Relaxed crystal structures

UAsSe (P4/nmm), relaxed in PBE:
{"group": "P4/nmm", "origin": 2, "cell": {"a": 3.977, "c": 8.445}, "sites": [["U", "2c", 0.25, 0.25, 0.2713], ["As", "2a", 0.75, 0.25, 0], ["Se", "2c", 0.25, 0.25, 0.6337]]}

UHTe (P4/nmm), relaxed in PBE:
{"group": "P4/nmm", "origin": 2, "cell": {"a": 4.131, "c": 6.931}, "sites": [["U", "2c", 0.25, 0.25, 0.1485], ["H", "2a", 0.75, 0.25, 0], ["Te", "2c", 0.25, 0.25, 0.6699]]}

UPSe (P4/nmm), relaxed in PBE:
{"group": "P4/nmm", "origin": 2, "cell": {"a": 3.87, "c": 8.382}, "sites": [["U", "2c", 0.25, 0.25, 0.2548], ["P", "2a", 0.75, 0.25, 0], ["Se", "2c", 0.25, 0.25, 0.6333]]}

UTiSb (P4/nmm), relaxed in PBE:
{"group": "P4/nmm", "origin": 2, "cell": {"a": 4.079, "c": 8.322}, "sites": [["U", "2c", 0.25, 0.25, 0.3827], ["Ti", "2a", 0.75, 0.25, 0], ["Sb", "2c", 0.25, 0.25, 0.7652]]}

UGeSe (P4/nmm), relaxed in PBE:
{"group": "P4/nmm", "origin": 2, "cell": {"a": 3.958, "c": 8.347}, "sites": [["U", "2c", 0.25, 0.25, 0.2833], ["Ge", "2a", 0.75, 0.25, 0], ["Se", "2c", 0.25, 0.25, 0.6414]]}

AuUS (P4/nmm), relaxed in PBE:
{"group": "P4/nmm", "origin": 2, "cell": {"a": 3.89, "c": 8.315}, "sites": [["U", "2c", 0.25, 0.25, 0.3088], ["Au", "2a", 0.75, 0.25, 0], ["S", "2c", 0.25, 0.25, 0.6391]]}

AuUSe (P4/nmm), relaxed in PBE:
{"group": "P4/nmm", "origin": 2, "cell": {"a": 4.033, "c": 8.43}, "sites": [["U", "2c", 0.25, 0.25, 0.2882], ["Au", "2a", 0.75, 0.25, 0], ["Se", "2c", 0.25, 0.25, 0.6376]]}
